Relaxed structures: In0.0625Ga0.9375As0.6875Sb0.3125/AlAs0.75Sb0.25 on AlAs0.9375P0.0625(110)

Each layer is strained to the substrate's lattice, and an alloy is one quasirandom cell.

Bulk In0.0625Ga0.9375As0.6875Sb0.3125, strained in its (110) plane (11 As, 15 Ga, 1 In and 5 Sb atoms), relaxed in r2SCAN+rVV10:
32
Lattice="7.9946 0 0 0 11.306 0 0 0 8.3897" pbc="T T T"
In 0.012 11.244 0.949
Sb 5.962 4.216 1.041
Ga 3.991 5.855 1.033
Ga 3.979 0 1.056
Sb 2.031 4.213 1.052
As 2.114 9.791 1.053
As 5.879 9.796 1.053
Ga 0.003 5.759 1.166
As 3.964 1.297 3.161
Sb 0.013 1.398 3.244
Ga 5.851 2.761 3.154
As 0.017 7.137 3.174
As 3.984 7.102 3.171
Ga 2.023 8.527 3.166
Ga 5.973 8.506 3.182
Ga 2.125 2.852 3.257
Ga 0.099 5.675 5.148
Sb 5.96 4.244 5.234
As 2.06 4.253 5.244
Ga 3.994 11.293 5.237
Ga 3.924 5.786 5.255
As 2.028 9.868 5.251
As 5.962 9.87 5.252
Ga 7.993 11.199 5.323
As 0.025 1.402 7.215
Ga 2.029 2.797 7.233
As 3.983 1.316 7.325
Ga 5.98 2.712 7.311
Sb 0.009 7.101 7.334
As 3.978 7.102 7.314
Ga 2.104 8.575 7.332
Ga 5.881 8.554 7.317

A superlattice of the two layers (32 Al, 46 As, 30 Ga, 2 In and 18 Sb atoms), relaxed in r2SCAN:
128
Lattice="7.9946 0 0 0 11.306 0 0 0 33.4215" pbc="T T T"
In 0.02 11.301 0.954
Sb 1.997 4.22 1.088
Sb 6.002 4.242 1.095
As 2.086 9.784 1.125
As 5.913 9.799 1.122
Ga 0.014 5.825 1.236
Ga 3.988 5.821 1.172
Ga 3.979 11.248 1.234
Ga 5.866 2.772 3.201
Ga 2.009 8.532 3.246
As 3.968 1.318 3.261
Sb 0.016 1.399 3.295
Ga 2.115 2.862 3.303
As 0.02 7.143 3.267
As 3.984 7.121 3.26
Ga 5.99 8.509 3.253
Ga 0.102 5.663 5.218
Ga 3.999 0.009 5.327
Sb 5.959 4.243 5.295
As 2.07 4.256 5.302
Ga 3.93 5.797 5.336
As 2.037 9.882 5.323
As 5.96 9.879 5.321
Ga 0.001 11.203 5.384
As 0.029 1.406 7.288
Ga 2.031 2.806 7.3
As 3.989 1.332 7.405
Ga 5.988 2.724 7.384
Sb 0.01 7.102 7.39
As 3.98 7.106 7.397
Ga 2.103 8.579 7.398
Ga 5.885 8.559 7.385
In 0.016 11.263 9.434
Ga 3.983 0.002 9.506
Sb 2.03 4.212 9.521
Sb 5.967 4.217 9.517
Ga 3.992 5.854 9.504
As 2.114 9.8 9.507
As 5.885 9.806 9.508
Ga 0.006 5.765 9.61
As 3.961 1.292 11.606
Ga 5.847 2.756 11.633
As 3.983 7.11 11.636
As 0.019 7.154 11.601
Ga 2.024 8.544 11.622
Ga 5.974 8.518 11.635
Ga 2.125 2.849 11.734
Sb 0.011 1.394 11.759
Ga 0.101 5.671 13.541
Ga 3.995 0.005 13.685
Sb 5.967 4.241 13.713
As 2.055 4.251 13.723
Ga 3.926 5.791 13.718
As 2.027 9.875 13.718
As 5.962 9.874 13.715
Ga 7.992 11.217 13.868
As 3.982 1.382 15.734
Sb 0.007 7.04 15.736
As 0.017 1.376 15.832
Ga 2 2.833 15.758
Ga 5.998 2.761 15.842
As 3.974 7.076 15.793
Ga 5.903 8.531 15.759
Ga 2.074 8.556 15.778
Al 3.982 0 17.766
As 2.019 4.185 17.826
As 5.967 4.187 17.831
Al 3.987 5.642 17.794
As 2.012 9.903 17.81
As 5.977 9.898 17.808
Al 0.01 11.274 17.827
Al 7.994 5.544 17.879
As 0.016 1.358 19.835
As 3.973 1.354 19.789
Al 5.987 2.7 19.757
Al 2 2.782 19.84
As 0.012 7.083 19.785
As 3.979 7.079 19.792
Al 1.993 8.5 19.818
Al 5.996 8.477 19.834
Al 0.096 5.708 21.784
Al 3.888 5.664 21.783
Al 3.996 11.249 21.777
Al 7.991 0.038 21.897
As 1.971 4.181 21.862
Sb 6.008 4.19 21.878
As 1.971 9.899 21.86
As 6.018 9.896 21.86
As 0.024 1.358 24.002
Sb 3.981 1.351 23.996
Al 1.906 2.911 23.988
Sb 0.012 7.061 24.02
Sb 3.979 7.056 23.992
Al 1.999 8.693 24.006
Al 5.99 8.667 23.993
Al 6.098 2.834 24.103
Al 0.013 0.005 26.067
As 1.984 4.189 26.105
As 6.007 4.202 26.123
As 1.978 9.892 26.131
As 6.013 9.894 26.129
Al 0.006 5.605 26.206
Al 3.988 5.589 26.165
Al 3.982 11.24 26.195
Al 5.999 2.707 28.039
As 0.017 1.363 28.085
Al 1.988 2.787 28.115
As 3.981 7.082 28.12
Al 1.982 8.485 28.137
As 3.975 1.371 28.156
As 0.013 7.07 28.159
Al 6.01 8.465 28.153
Al 0.001 0.012 30.122
As 1.982 4.191 30.136
Al 3.89 5.673 30.113
Al 3.998 11.246 30.136
Sb 6 4.196 30.162
Al 0.096 5.708 30.173
As 1.98 9.894 30.169
As 6.016 9.892 30.172
As 0.037 1.382 32.157
Al 1.935 2.879 32.217
Al 6.088 2.787 32.337
Sb 3.981 7.078 32.314
Al 2.027 8.721 32.345
Al 5.966 8.694 32.336
Sb 3.984 1.288 32.402
Sb 0.014 7.127 32.394
